Relaxed structures from a DFT study of these cases:
- an O vacancy with added N near the interface of amorphous SiO2 on amorphous InGaZnO4 (model 2)
- an O vacancy near the interface of amorphous SiO2 on amorphous InGaZnO4 (model 2)

They can include metastable forms and reference structures, such as a clean host or a free molecule. Learned potentials proposed many of the starting structures, and made any amorphous part.

A periodic cell (Ga20In20NO149Si35Zn20, charge +2, net moment 1 μB), relaxed in r2SCAN:
245
Lattice="11 0 0 0 11 0 0 0 26.7144" pbc="T T T"
In 10.961 9.041 0.117
Zn 8.903 1.173 0.184
O 6.913 1.422 0.175
O 3.54 9.059 0.162
O 7.163 3.918 0.554
O 6.673 6.891 0.737
Zn 5.83 0.095 0.918
O 6.824 9.474 0.875
Zn 10.532 4.007 1.007
O 9.721 10.621 1.009
Ga 2.557 10.523 1.122
Zn 2.655 7.568 1.233
O 9.732 7.928 1.425
O 9.538 2.439 1.646
O 3.956 6.253 1.699
O 4.223 0.049 1.828
Zn 2.317 2.584 1.774
O 1.442 9.199 1.819
O 9.106 5.31 2.003
O 1.621 0.868 2.137
O 1.04 4.119 2.183
In 8.439 9.302 2.324
Zn 10.569 0.815 2.417
Zn 10.699 6.692 2.448
In 7.883 3.397 2.585
In 5.72 6.668 2.599
O 3.512 3.334 3.02
O 1.511 6.877 2.961
In 2.848 5.275 3.205
O 6.614 2.007 3.43
O 7.485 7.623 3.458
Ga 4.598 10.26 3.487
O 6.768 5.059 3.622
Ga 1.648 8.627 3.65
O 8.953 10.913 3.564
O 3.548 8.768 3.724
O 6.412 10.174 3.748
Ga 8.5 5.952 3.806
Zn 4.815 2.4 4.033
In 0.145 3.661 4.019
O 0.164 1.652 4.228
Zn 1.94 0.857 4.281
O 9.144 4.029 4.365
O 4.456 6.259 4.424
O 10.084 6.662 4.426
O 3.888 0.621 4.518
Ga 7.351 0.672 4.498
O 0.907 10.044 4.627
Zn 10.113 0.093 5.147
Zn 6.912 8.648 5.137
O 1.602 4.72 5.159
Ga 5.755 5.152 5.326
Ga 3.726 7.722 5.461
O 4.614 3.638 5.642
O 1.797 7.816 5.557
O 8.682 1.327 5.719
O 5.053 9.017 5.959
O 6.649 6.74 6.127
O 8.355 9.56 6.073
O 6.226 0.956 6.227
O 2.34 1.85 6.236
Ga 2.813 3.652 6.172
In 0.25 6.382 6.178
In 9.029 3.284 6.438
O 7.066 4.237 6.396
In 4.35 0.047 6.526
Ga 1.108 9.497 6.479
O -0.001 0.001 6.915
O 3.976 6.678 7.028
O 9.553 5.332 7.098
Zn 6.127 2.715 7.232
Zn 7.892 0.402 7.346
Ga 7.748 5.819 7.324
O 2.706 9.916 7.271
Ga 0.898 1.52 7.399
O 10.891 3.054 7.41
O 10.88 8.337 7.445
Zn 5.565 7.745 7.505
Ga 9.052 8.846 7.587
O 2.821 4.125 7.936
O 7.984 2.3 8.144
O 1.073 6.102 8.205
Ga 2.977 5.985 8.382
O 8.204 7.41 8.361
O 4.442 0.656 8.58
Zn 0.077 4.483 8.745
O 8.377 10.135 8.781
Zn 3.375 2.499 8.86
O 5.399 3.089 8.984
O 5.425 8.785 9.03
O 1.695 1.466 9.061
O 7.202 5.239 9.055
Ga 0.667 7.835 9.246
In 3.539 9.733 9.188
O 2.58 7.761 9.54
Ga 8.592 2.704 9.833
O 4.189 5.784 9.807
Ga 8.721 6.17 9.823
Ga 5.667 4.675 9.927
O 0.504 9.599 10.019
O 9.975 1.514 10.089
Zn 9.812 10.574 10.057
O 9.492 4.38 10.157
O 10.326 7.082 10.235
In 7.01 8.926 10.331
In 5.294 1.333 10.454
Ga 0.694 1.994 10.495
O 3.725 2.679 10.815
O 1.045 3.827 10.772
O 7.344 2.135 11.099
Ga 3.714 7.093 11.139
O 3.495 10.626 11.059
O 7.882 7.11 11.18
O 6.085 10.611 11.315
O 8.712 9.735 11.527
Ga 2.734 3.941 11.63
O 5.92 4.738 11.746
In 1.567 10.127 11.733
Zn 10.57 4.651 11.926
O 5.321 7.882 11.852
O 0.907 1.116 12.073
O 2.988 5.695 12.225
In 9.657 7.954 12.257
O 2.717 8.281 12.264
In 7.582 0.362 12.504
Zn 6.942 3.389 12.677
O 10.806 6.306 12.806
In 6.7 6.406 12.784
In 4.387 9.649 12.776
Zn 1.483 7.054 13.176
O 0.313 9.068 13.276
O 2.605 3.402 13.383
O 6.156 1.86 13.477
O 8.107 4.735 13.508
O 10.362 3.471 13.598
O 9.002 0.731 13.834
O 8.183 7.571 13.825
O 2.445 10.503 13.782
In 0.963 2.092 13.885
O 5.646 10.498 14.159
In 3.469 5.057 14.26
O 5.278 6.216 14.389
Si 1.142 9.859 14.47
Si 9.192 4.102 14.572
Si 5.613 1.008 14.761
O 0.18 0.081 14.978
O 2.173 6.5 15.053
Si 9.536 10.988 15.136
O 4.151 1.52 15.247
O 8.987 9.493 15.311
O 8.32 3.028 15.418
Si 8.17 8.112 15.354
O 4.023 8.244 15.564
O 1.653 2.505 15.716
O 9.861 5.038 15.733
Si 5.298 7.246 15.682
O 1.432 8.909 15.731
O 6.595 8.169 15.756
O 6.613 1.161 16.035
Si 2.525 7.766 16.029
Si 3.17 2.419 16.149
O 3.891 3.988 16.145
O 9.201 0.785 16.487
Si 8.002 1.862 16.488
O 8.837 7.235 16.511
O 5.091 6.241 16.933
Si 9.407 5.842 17.075
Si 4.669 4.759 17.414
O 2.564 7.518 17.605
O 3.16 1.97 17.685
O 5.947 3.906 17.811
O 8.277 5.056 17.923
O 7.989 2.417 17.998
O 10.583 6.197 18.126
O 0.74 0.814 18.417
Si 7.412 3.827 18.506
O 3.663 4.839 18.647
Si 2.015 1.794 18.806
Si 2.583 7.943 19.169
O 1.397 3.207 19.284
O 9.85 9.802 19.252
O 2.989 9.485 19.415
Si 10.851 0.068 19.564
Si 10.861 6.583 19.683
O 1.133 7.57 19.752
O 2.881 1.102 19.994
O 3.66 7.074 19.984
O 7.333 3.829 20.112
Si 3.813 5.486 20.136
O 9.926 1.141 20.383
O 9.678 7.438 20.403
O 0.125 5.194 20.492
Si 2.557 10.607 20.512
Si 9.281 8.995 20.588
O 0.959 10.511 20.624
Si 1.264 4.054 20.654
O 5.268 5.275 20.733
O 2.663 4.787 21.023
O 7.693 9.053 20.975
Si 6.493 4.451 21.348
Si 9.409 0.562 21.814
O 0.971 2.985 21.837
O 9.829 9.953 21.841
O 7.792 0.523 21.971
O 3.199 10.442 21.959
O 7.414 5.468 22.172
O 5.856 3.286 22.273
Si 7.25 9.992 22.251
O 5.66 9.881 22.362
O 10.094 1.461 22.969
Si 4.386 10.608 23.015
Si 0.486 2.258 23.163
O 4.814 1.124 23.371
O 9.621 4.884 23.43
O 8.911 7.331 23.4
Si 8.284 5.825 23.474
Si 5.266 2.646 23.608
O 7.848 9.646 23.732
O 1.51 1.208 23.916
O 3.913 3.387 24.196
O 0.934 5.91 24.321
O 0.408 3.348 24.369
Si 8.897 8.605 24.397
O 3.87 9.921 24.383
Si 10.757 4.818 24.547
O 6.4 2.799 24.775
O 7.481 5.573 24.828
O 3.186 7.347 24.84
O 10.303 9.174 24.893
Si 2.029 6.366 25.425
O 5.581 8.327 25.447
Si 3.993 8.66 25.375
Si 1.335 1.199 25.525
Si 3.422 3.532 25.723
O 8.177 8.076 25.801
N 10.59 1.516 25.871
O 2.733 4.963 25.982
O 10.164 4.901 26.075
O 2.302 2.37 26.231
O 1.577 10.796 26.247
Si 6.292 2.874 26.387
Si 6.742 8.231 26.534
O 1.262 7.143 26.622
O 4.688 3.132 26.696
In 8.255 5.712 26.709

A periodic cell (Ga20In20NO149Si35Zn20, charge +1), relaxed in r2SCAN:
245
Lattice="11 0 0 0 11 0 0 0 26.7144" pbc="T T T"
In 8.302 5.67 0.041
In 0.096 9.13 0.045
O 6.849 1.444 0.114
Zn 8.769 1.439 0.181
O 3.647 9.005 0.198
O 10.323 0.253 0.512
Zn 10.765 3.39 0.607
O 7.168 3.914 0.551
O 6.711 6.92 0.795
O 6.942 9.523 0.821
Zn 5.854 0.076 0.91
Ga 2.628 10.52 1.138
Zn 2.644 7.559 1.224
O 9.818 8.328 1.52
Zn 2.383 2.562 1.738
O 3.9 6.205 1.671
O 4.279 0.038 1.846
O 9.42 2.489 1.781
O 1.504 9.199 1.792
O 1.01 4.036 2.006
O 9.036 5.518 2.059
O 1.697 0.854 2.168
Zn 10.6 0.878 2.438
Zn 10.589 6.772 2.373
In 8.259 9.228 2.528
In 7.819 3.472 2.641
In 5.643 6.622 2.596
O 1.417 6.867 2.912
O 3.527 3.363 2.989
In 2.763 5.262 3.184
O 6.553 2.019 3.395
O 8.986 10.956 3.357
O 7.347 7.61 3.542
Ga 4.599 10.244 3.516
O 6.706 5.063 3.643
Ga 1.62 8.616 3.626
O 3.542 8.749 3.697
O 6.435 10.182 3.746
In 0.046 3.688 3.805
Ga 8.45 5.995 3.856
Zn 4.773 2.411 4.054
O 0.166 1.702 4.211
Zn 1.929 0.864 4.279
O 9.113 4.114 4.372
O 4.389 6.247 4.413
O 9.998 6.801 4.445
O 3.885 0.615 4.516
Ga 7.325 0.724 4.473
O 0.909 10.053 4.593
Zn 10.095 0.121 5.081
O 1.513 4.689 5.078
Zn 6.838 8.643 5.238
Ga 5.677 5.141 5.349
Ga 3.682 7.718 5.45
O 1.76 7.806 5.516
O 8.653 1.358 5.623
O 4.531 3.646 5.636
O 4.999 9.023 5.958
O 8.35 9.568 6.017
Ga 2.719 3.643 6.142
In 0.197 6.381 6.137
O 6.195 0.955 6.223
O 2.318 1.822 6.238
O 6.576 6.724 6.153
In 9.026 3.276 6.413
O 7.023 4.225 6.382
Ga 1.067 9.509 6.448
In 4.303 0.079 6.537
O 10.956 10.996 6.891
O 3.92 6.672 7.015
O 9.515 5.325 7.082
Zn 7.892 0.426 7.299
Zn 6.136 2.701 7.268
Ga 7.708 5.8 7.317
O 2.669 9.898 7.251
Ga 0.862 1.499 7.398
O 10.88 3.049 7.4
O 10.853 8.339 7.42
Zn 5.493 7.718 7.533
Ga 9.031 8.853 7.546
O 2.746 4.127 7.906
O 8.03 2.297 8.116
O 1.023 6.111 8.178
O 8.181 7.417 8.325
Ga 2.925 5.971 8.37
O 4.397 0.638 8.58
Zn 0.04 4.484 8.718
O 8.355 10.138 8.743
Zn 3.317 2.519 8.859
O 5.376 3.076 8.991
O 5.38 8.775 9.041
O 1.647 1.438 9.063
O 7.163 5.256 9.053
Ga 0.631 7.835 9.219
In 3.489 9.735 9.177
O 2.542 7.752 9.529
Ga 8.576 2.711 9.811
O 4.152 5.779 9.789
Ga 8.69 6.187 9.802
Ga 5.628 4.656 9.912
O 0.483 9.598 10.004
Zn 9.798 10.577 10.012
O 9.939 1.513 10.131
O 9.466 4.396 10.136
O 10.292 7.096 10.221
In 6.992 8.95 10.302
In 5.247 1.356 10.433
Ga 0.671 1.987 10.501
O 3.655 2.65 10.831
O 1.01 3.821 10.785
O 7.327 2.159 11.09
Ga 3.676 7.087 11.125
O 3.458 10.609 11.057
O 7.846 7.126 11.164
O 6.062 10.632 11.299
O 8.695 9.743 11.499
Ga 2.701 3.92 11.646
O 5.881 4.744 11.738
In 1.532 10.12 11.732
Zn 10.544 4.667 11.908
O 5.279 7.876 11.853
O 0.882 1.11 12.084
O 2.961 5.686 12.221
In 9.628 7.95 12.24
O 2.677 8.27 12.259
In 7.591 0.397 12.444
Zn 6.897 3.393 12.669
O 10.754 6.302 12.827
In 6.663 6.415 12.765
In 4.36 9.648 12.756
Zn 1.441 7.04 13.156
O 0.276 9.066 13.28
O 2.554 3.417 13.412
O 6.141 1.843 13.472
O 8.062 4.741 13.51
O 10.318 3.465 13.59
O 8.97 0.723 13.83
O 8.141 7.582 13.819
O 2.416 10.491 13.784
In 0.923 2.096 13.887
O 5.584 10.48 14.175
In 3.44 5.067 14.257
O 5.256 6.207 14.4
Si 1.113 9.852 14.47
Si 9.152 4.1 14.56
Si 5.583 0.994 14.752
O 0.147 0.069 14.984
O 2.145 6.5 15.058
Si 9.504 10.984 15.131
O 4.131 1.531 15.25
O 8.941 9.498 15.324
O 8.271 3.027 15.404
Si 8.148 8.104 15.352
O 4.005 8.232 15.591
O 1.611 2.458 15.733
O 9.829 5.011 15.74
Si 5.275 7.228 15.698
O 1.411 8.909 15.738
O 6.582 8.133 15.795
O 6.583 1.145 16.032
Si 2.499 7.762 16.033
Si 3.132 2.407 16.152
O 3.835 3.985 16.157
O 9.176 0.794 16.479
Si 7.967 1.86 16.474
O 8.862 7.238 16.496
O 5.056 6.219 16.948
Si 9.375 5.829 17.07
Si 4.619 4.741 17.424
O 2.53 7.506 17.613
O 3.136 1.967 17.696
O 5.889 3.879 17.833
O 8.2 5.073 17.889
O 7.96 2.425 17.984
O 10.536 6.138 18.156
O 0.737 0.781 18.447
Si 7.37 3.829 18.493
O 3.621 4.822 18.667
Si 2.011 1.764 18.831
Si 2.552 7.914 19.179
O 1.384 3.16 19.349
O 9.86 9.766 19.282
O 2.961 9.453 19.442
Si 10.848 0.041 19.597
Si 10.837 6.535 19.705
O 1.103 7.531 19.758
O 2.895 1.063 20.002
O 3.626 7.049 20.003
O 7.325 3.841 20.103
Si 3.788 5.461 20.157
O 9.911 1.108 20.407
O 9.663 7.4 20.429
O 0.117 5.157 20.527
Si 2.554 10.58 20.542
Si 9.281 8.962 20.614
Si 1.252 4.013 20.715
O 5.253 5.268 20.739
O 0.956 10.503 20.667
O 7.692 9.02 20.995
O 2.656 4.755 21.061
Si 6.475 4.432 21.349
Si 9.402 0.535 21.844
O 0.959 2.963 21.914
O 9.824 9.922 21.867
O 7.786 0.486 22.001
O 3.202 10.418 21.988
O 5.824 3.243 22.235
O 7.387 5.42 22.217
Si 7.253 9.952 22.278
O 5.663 9.858 22.371
O 10.063 1.447 22.995
Si 4.395 10.582 23.039
Si 0.459 2.221 23.241
O 4.816 1.102 23.392
O 8.913 7.285 23.403
O 9.615 4.84 23.451
Si 8.28 5.783 23.505
Si 5.244 2.636 23.592
O 7.849 9.59 23.756
O 1.453 1.169 23.999
O 3.895 3.385 24.169
O 0.913 5.904 24.313
O 0.385 3.314 24.443
Si 8.923 8.558 24.404
O 3.921 9.879 24.407
Si 10.752 4.796 24.574
O 6.383 2.842 24.747
O 3.217 7.326 24.847
O 7.501 5.548 24.876
O 10.332 9.14 24.862
Si 2.021 6.371 25.405
O 5.651 8.289 25.447
Si 4.056 8.619 25.4
Si 1.3 1.161 25.625
Si 3.401 3.534 25.699
O 8.245 8.015 25.825
O 2.697 4.958 25.952
O 10.192 4.846 26.116
O 2.358 2.345 26.231
O 1.748 10.731 26.211
N 10.729 1.483 26.325
Si 6.261 2.925 26.359
Si 6.808 8.221 26.547
O 1.257 7.186 26.579
O 4.683 3.21 26.677

A periodic cell (Ga20In20NO149Si35Zn20, net moment 1 μB), relaxed in r2SCAN:
245
Lattice="11 0 0 0 11 0 0 0 26.7144" pbc="T T T"
O 4.83 3.134 0.004
O 3.413 9.173 0.017
In 8.492 5.643 0.11
O 6.806 1.3 0.234
Zn 8.714 0.901 0.303
Zn 10.77 2.94 0.309
In 10.864 8.816 0.322
O 7.335 3.829 0.518
O 6.888 6.923 0.72
Zn 5.542 0.077 0.827
O 9.851 7.185 0.77
O 6.522 9.423 0.931
Ga 2.311 10.522 0.957
O 9.518 10.251 1.166
Zn 2.798 7.62 1.258
Zn 0.197 5.923 1.45
Zn 2.305 2.622 1.53
O 9.439 2.214 1.7
O 4.051 6.282 1.742
O 3.977 0.018 1.788
O 0.772 4.032 1.807
O 1.408 9.088 1.808
O 1.412 0.861 1.919
O 9.073 5.22 2.159
Zn 10.424 0.703 2.494
In 8.049 9.456 2.481
In 7.982 3.424 2.64
In 5.857 6.642 2.57
O 1.422 6.7 2.891
O 3.246 3.301 3.034
In 2.949 5.326 3.316
Ga 4.469 10.24 3.444
O 6.557 2.131 3.457
O 7.487 7.707 3.482
O 8.834 10.977 3.641
O 6.857 5.132 3.7
Ga 1.507 8.44 3.652
O 3.445 8.731 3.695
O 6.302 10.264 3.711
In 0.185 3.643 3.764
Ga 8.694 6.021 3.814
Zn 1.877 0.728 4.012
Zn 4.713 2.459 3.953
O 0.222 1.653 4.223
O 3.775 0.644 4.434
O 4.508 6.326 4.446
O 9.296 4.085 4.466
Ga 7.255 0.797 4.556
O 0.858 9.973 4.552
O 9.93 6.941 4.743
O 1.57 4.67 5.122
Zn 10.068 0.202 5.189
Zn 6.864 8.666 5.217
Ga 5.803 5.181 5.334
O 4.564 3.727 5.524
O 1.766 7.768 5.535
Ga 3.708 7.777 5.461
O 8.614 1.423 5.736
O 5.008 9.086 5.942
O 6.138 1.007 6.238
Ga 2.806 3.664 6.175
In 0.22 6.34 6.211
O 6.632 6.78 6.204
O 8.253 9.634 6.158
O 2.506 1.84 6.442
O 7.068 4.262 6.441
Ga 1.074 9.5 6.425
In 4.205 0.199 6.504
In 9.098 3.305 6.472
O 0.026 0.027 6.9
O 3.932 6.77 7.054
Zn 7.869 0.428 7.349
Zn 6.202 2.727 7.312
O 9.552 5.304 7.281
O 2.672 9.905 7.251
Ga 7.738 5.832 7.376
Ga 0.952 1.503 7.453
O 10.96 3.047 7.466
Zn 5.529 7.808 7.52
O 10.878 8.382 7.488
Ga 9.049 8.868 7.597
O 2.852 4.183 7.929
O 8.059 2.31 8.183
O 1.068 6.135 8.237
Ga 2.973 6.015 8.397
O 8.212 7.443 8.404
O 4.431 0.644 8.601
Zn 0.034 4.52 8.754
O 8.392 10.159 8.825
Zn 3.342 2.542 8.878
O 5.408 3.095 9.025
O 1.683 1.436 9.148
O 7.189 5.279 9.119
O 5.416 8.782 9.089
In 3.533 9.759 9.174
Ga 0.661 7.869 9.262
O 2.576 7.801 9.585
O 4.175 5.808 9.839
Ga 8.604 2.74 9.864
Ga 8.728 6.202 9.851
Ga 5.646 4.676 9.953
O 0.509 9.616 10.088
Zn 9.842 10.608 10.063
O 9.961 1.543 10.229
O 9.494 4.415 10.219
O 10.341 7.103 10.279
In 7.049 8.975 10.321
In 5.267 1.359 10.447
Ga 0.7 2.021 10.559
O 3.7 2.687 10.869
O 1.052 3.849 10.853
O 7.346 2.189 11.132
O 3.511 10.633 11.079
Ga 3.709 7.13 11.16
O 7.895 7.154 11.218
O 6.114 10.656 11.347
O 8.745 9.771 11.564
Ga 2.751 3.959 11.686
O 5.892 4.777 11.79
In 1.592 10.155 11.783
O 5.319 7.9 11.897
Zn 10.591 4.713 11.951
O 0.931 1.139 12.143
O 2.99 5.731 12.267
In 9.675 7.978 12.281
O 2.731 8.313 12.32
In 7.666 0.442 12.459
Zn 6.916 3.423 12.694
In 6.697 6.45 12.804
In 4.434 9.692 12.771
O 10.798 6.336 12.895
Zn 1.479 7.099 13.212
O 0.327 9.089 13.355
O 6.229 1.855 13.522
O 2.607 3.464 13.462
O 8.086 4.766 13.55
O 10.351 3.49 13.632
O 2.459 10.534 13.841
O 9.012 0.777 13.886
In 0.972 2.14 13.929
O 8.176 7.618 13.871
O 5.625 10.496 14.24
In 3.48 5.129 14.292
O 5.296 6.263 14.461
Si 1.161 9.893 14.533
Si 9.182 4.128 14.59
Si 5.648 1.017 14.791
O 0.186 0.106 15.047
O 2.193 6.551 15.131
Si 9.542 0.036 15.184
O 4.189 1.583 15.231
Si 8.192 8.15 15.396
O 8.963 9.555 15.374
O 8.307 3.074 15.467
O 4.053 8.276 15.697
O 1.672 2.509 15.773
O 9.87 5.054 15.752
Si 5.321 7.269 15.767
O 1.467 8.964 15.816
O 6.635 8.163 15.872
O 6.617 1.191 16.098
Si 2.543 7.806 16.116
Si 3.205 2.449 16.151
O 3.908 4.023 16.191
O 9.21 0.843 16.54
Si 8.001 1.912 16.54
O 8.937 7.295 16.532
O 5.103 6.254 17.016
Si 9.429 5.87 17.08
Si 4.668 4.773 17.476
O 3.236 1.956 17.679
O 2.557 7.537 17.701
O 5.94 3.932 17.919
O 8.245 5.136 17.905
O 7.998 2.492 18.049
O 10.607 6.144 18.157
O 0.821 0.718 18.302
Si 7.429 3.908 18.558
Si 2.048 1.74 18.744
O 3.657 4.824 18.709
O 9.91 9.689 19.098
O 1.385 3.138 19.222
Si 2.567 7.891 19.28
Si 10.85 0.01 19.405
O 2.97 9.421 19.589
Si 10.857 6.501 19.722
O 1.114 7.499 19.844
O 2.881 1.057 19.957
O 9.832 1.11 20.05
O 3.614 6.996 20.106
O 7.424 4.003 20.17
Si 3.792 5.404 20.226
O 9.659 7.389 20.396
Si 9.234 8.954 20.426
O 0.117 5.091 20.504
Si 1.236 3.911 20.64
O 0.876 10.547 20.587
Si 2.482 10.621 20.57
O 7.612 8.977 20.675
O 5.245 5.236 20.847
O 2.636 4.635 21.055
O 7.548 0.517 21.426
Si 6.572 4.554 21.446
Si 9.165 0.632 21.451
O 9.637 10.035 21.635
O 0.909 2.747 21.727
Si 7.048 10.003 21.829
O 5.454 9.856 21.916
O 3.026 10.591 22.072
O 7.423 5.641 22.279
O 6.052 3.33 22.355
O 9.669 1.631 22.611
Si 4.41 10.635 22.885
Si 0.186 2.096 23.013
O 5.055 1.073 23.203
O 9.702 5.13 23.435
O 8.934 7.601 23.413
O 7.566 9.801 23.37
Si 8.367 6.051 23.542
Si 5.418 2.588 23.628
O 0.784 0.736 23.711
O 0.249 3.205 24.157
O 4.034 3.203 24.221
Si 8.663 8.976 24.214
O 4.094 9.934 24.297
O 1.073 5.714 24.362
Si 10.809 4.71 24.518
O 10.031 9.82 24.587
O 3.043 7.491 24.675
O 6.549 2.704 24.799
O 7.657 5.857 24.946
Si 0.055 0.073 25.01
Si 3.962 8.677 25.29
Si 2.2 6.281 25.376
O 5.465 8.121 25.515
O 8.04 8.657 25.681
Si 3.538 3.508 25.752
O 3.216 5.097 25.796
N 10.254 1.306 25.921
O 10.279 4.619 26.058
O 1.048 10.321 26.076
O 2.319 2.644 26.334
Si 6.394 2.813 26.414
Si 6.71 8.244 26.517
O 1.466 6.898 26.686

A periodic cell (Ga20In20NO149Si35Zn20, charge +1), relaxed in r2SCAN:
245
Lattice="11 0 0 0 11 0 0 0 26.7144" pbc="T T T"
Zn 8.844 1.584 -0.001
In 0.106 9.104 0.039
O 6.908 1.531 0.131
O 3.654 8.981 0.199
O 10.302 0.091 0.533
O 7.087 4.005 0.56
O 6.678 7.007 0.801
O 6.954 9.598 0.804
Zn 5.916 0.191 0.967
Zn 10.509 4.042 0.988
Ga 2.649 10.516 1.125
Zn 2.665 7.544 1.226
O 9.811 8.303 1.52
Zn 2.297 2.594 1.705
O 9.432 2.552 1.682
O 3.918 6.182 1.684
O 4.31 0.019 1.84
O 1.539 9.189 1.801
O 9.106 5.482 1.979
O 1.709 0.851 2.149
O 1.012 4.112 2.16
Zn 10.594 0.928 2.339
Zn 10.624 6.844 2.433
In 8.27 9.25 2.501
In 7.795 3.418 2.611
In 5.654 6.633 2.607
O 1.458 6.877 2.942
O 3.459 3.318 3.018
In 2.783 5.256 3.202
O 8.974 10.983 3.348
O 6.537 1.969 3.369
O 7.401 7.582 3.519
Ga 4.623 10.229 3.503
O 6.731 5.042 3.615
Ga 1.669 8.627 3.627
O 3.587 8.725 3.705
Ga 8.485 5.945 3.815
O 6.455 10.148 3.751
Zn 4.755 2.383 4.034
In 0.111 3.676 3.991
Zn 1.947 0.851 4.229
O 0.167 1.671 4.16
O 9.113 4.077 4.34
O 4.418 6.231 4.424
O 10.031 6.735 4.435
O 3.898 0.585 4.517
Ga 7.35 0.7 4.465
O 0.936 10.047 4.593
Zn 10.118 0.12 5.048
O 1.563 4.721 5.15
Zn 6.871 8.614 5.225
Ga 5.71 5.125 5.339
Ga 3.708 7.705 5.463
O 1.79 7.811 5.534
O 8.669 1.351 5.623
O 4.569 3.624 5.631
O 5.03 9.002 5.972
O 8.375 9.552 6.005
O 6.599 6.713 6.144
O 6.215 0.943 6.217
O 2.318 1.831 6.211
Ga 2.77 3.637 6.168
In 0.227 6.396 6.158
In 9.014 3.265 6.42
O 7.04 4.216 6.385
Ga 1.089 9.513 6.447
In 4.334 0.052 6.534
O 10.967 10.993 6.875
O 3.943 6.654 7.024
O 9.534 5.318 7.07
Zn 7.911 0.419 7.294
Zn 6.138 2.688 7.264
Ga 7.731 5.8 7.313
O 2.687 9.902 7.257
Ga 0.876 1.495 7.38
O 10.894 3.05 7.363
O 10.872 8.335 7.42
Zn 5.519 7.703 7.537
Ga 9.05 8.851 7.542
O 2.778 4.118 7.927
O 8.034 2.289 8.12
O 1.039 6.1 8.193
O 8.202 7.412 8.32
Ga 2.941 5.966 8.381
O 4.416 0.635 8.578
Zn 0.042 4.473 8.704
O 8.367 10.133 8.737
Zn 3.331 2.499 8.867
O 1.651 1.437 9.05
O 5.395 3.072 8.995
O 7.177 5.257 9.047
O 5.396 8.766 9.042
Ga 0.644 7.83 9.226
In 3.508 9.73 9.179
O 2.555 7.748 9.532
Ga 8.582 2.703 9.815
O 4.171 5.779 9.796
Ga 8.701 6.183 9.803
Ga 5.644 4.655 9.91
O 0.488 9.594 10.001
Zn 9.801 10.573 10.016
O 9.951 1.508 10.117
O 9.477 4.388 10.13
O 10.301 7.093 10.224
In 7.001 8.945 10.306
In 5.269 1.358 10.432
Ga 0.681 1.98 10.494
O 3.666 2.635 10.835
O 1.019 3.812 10.784
O 7.34 2.149 11.1
Ga 3.686 7.081 11.13
O 3.461 10.599 11.056
O 7.853 7.119 11.163
O 6.065 10.627 11.296
O 8.697 9.738 11.5
Ga 2.71 3.909 11.644
O 5.897 4.737 11.735
In 1.536 10.111 11.728
Zn 10.555 4.659 11.908
O 5.287 7.873 11.857
O 0.884 1.101 12.078
O 2.967 5.676 12.219
In 9.633 7.944 12.242
O 2.68 8.26 12.262
In 7.582 0.382 12.459
Zn 6.905 3.387 12.676
O 10.757 6.294 12.828
In 6.67 6.408 12.767
In 4.359 9.641 12.759
Zn 1.446 7.029 13.156
O 0.277 9.063 13.273
O 2.559 3.407 13.409
O 6.131 1.844 13.476
O 8.065 4.736 13.518
O 10.321 3.459 13.591
O 8.968 0.705 13.836
O 8.146 7.577 13.819
O 2.418 10.486 13.782
In 0.926 2.087 13.882
O 5.589 10.479 14.167
In 3.443 5.058 14.254
O 5.258 6.201 14.396
Si 1.113 9.846 14.466
Si 9.155 4.09 14.565
Si 5.578 0.991 14.754
O 0.149 0.062 14.983
O 2.145 6.489 15.055
Si 9.508 10.969 15.138
O 4.126 1.517 15.264
O 8.956 9.478 15.334
O 8.275 3.01 15.401
Si 8.147 8.093 15.354
O 4.002 8.226 15.58
O 1.607 2.454 15.728
Si 5.274 7.224 15.692
O 1.407 8.898 15.73
O 9.826 4.996 15.752
O 6.577 8.136 15.783
O 6.583 1.133 16.029
Si 2.498 7.754 16.027
O 3.834 3.981 16.149
Si 3.126 2.406 16.155
O 9.176 0.779 16.484
Si 7.968 1.845 16.473
O 8.835 7.213 16.502
O 5.055 6.216 16.943
Si 9.365 5.812 17.082
Si 4.612 4.739 17.42
O 2.529 7.505 17.607
O 3.12 1.99 17.704
O 5.88 3.874 17.828
O 8.2 5.049 17.91
O 7.949 2.407 17.982
O 10.527 6.139 18.16
O 0.729 0.791 18.444
Si 7.357 3.806 18.497
O 3.602 4.827 18.652
Si 1.997 1.776 18.84
Si 2.546 7.922 19.171
O 9.845 9.777 19.278
O 1.362 3.16 19.379
O 2.961 9.459 19.428
Si 10.841 0.047 19.593
Si 10.83 6.548 19.706
O 1.093 7.547 19.747
O 2.888 1.07 20.001
O 3.614 7.052 19.996
O 7.293 3.791 20.106
Si 3.774 5.464 20.143
O 9.912 1.12 20.402
O 9.654 7.413 20.426
O 0.112 5.177 20.537
Si 2.551 10.584 20.532
Si 9.27 8.974 20.614
Si 1.239 4.027 20.738
O 5.246 5.264 20.703
O 0.953 10.5 20.654
O 7.684 9.03 21.005
O 2.652 4.762 21.061
Si 6.446 4.414 21.337
Si 9.394 0.549 21.838
O 9.82 9.938 21.86
O 7.776 0.499 21.987
O 0.942 3.01 21.962
O 3.208 10.419 21.972
O 5.766 3.259 22.245
O 7.375 5.408 22.174
Si 7.253 9.967 22.288
O 5.664 9.855 22.398
O 10.045 1.46 22.99
Si 4.384 10.579 23.043
Si 0.428 2.244 23.273
O 4.81 1.095 23.406
O 9.591 4.878 23.443
O 8.848 7.305 23.372
Si 8.24 5.797 23.472
Si 5.2 2.64 23.604
O 7.872 9.631 23.765
O 1.44 1.208 24.022
O 3.835 3.351 24.189
O 0.924 5.88 24.312
Si 8.921 8.559 24.392
O 3.875 9.866 24.392
O 0.282 3.31 24.492
Si 10.719 4.819 24.572
O 6.34 2.876 24.753
O 7.426 5.561 24.823
O 10.36 9.05 24.843
O 3.225 7.304 24.855
Si 2.025 6.352 25.412
O 5.651 8.339 25.421
Si 4.044 8.618 25.392
Si 1.232 1.122 25.645
Si 3.345 3.496 25.721
O 8.222 8.03 25.818
O 2.686 4.942 25.98
O 10.114 4.986 26.088
N 10.625 1.214 26.233
O 1.779 10.713 26.205
O 2.268 2.348 26.272
Si 6.229 2.967 26.366
Si 6.79 8.303 26.538
O 1.264 7.16 26.594
O 4.636 3.158 26.69
In 8.199 5.759 26.699
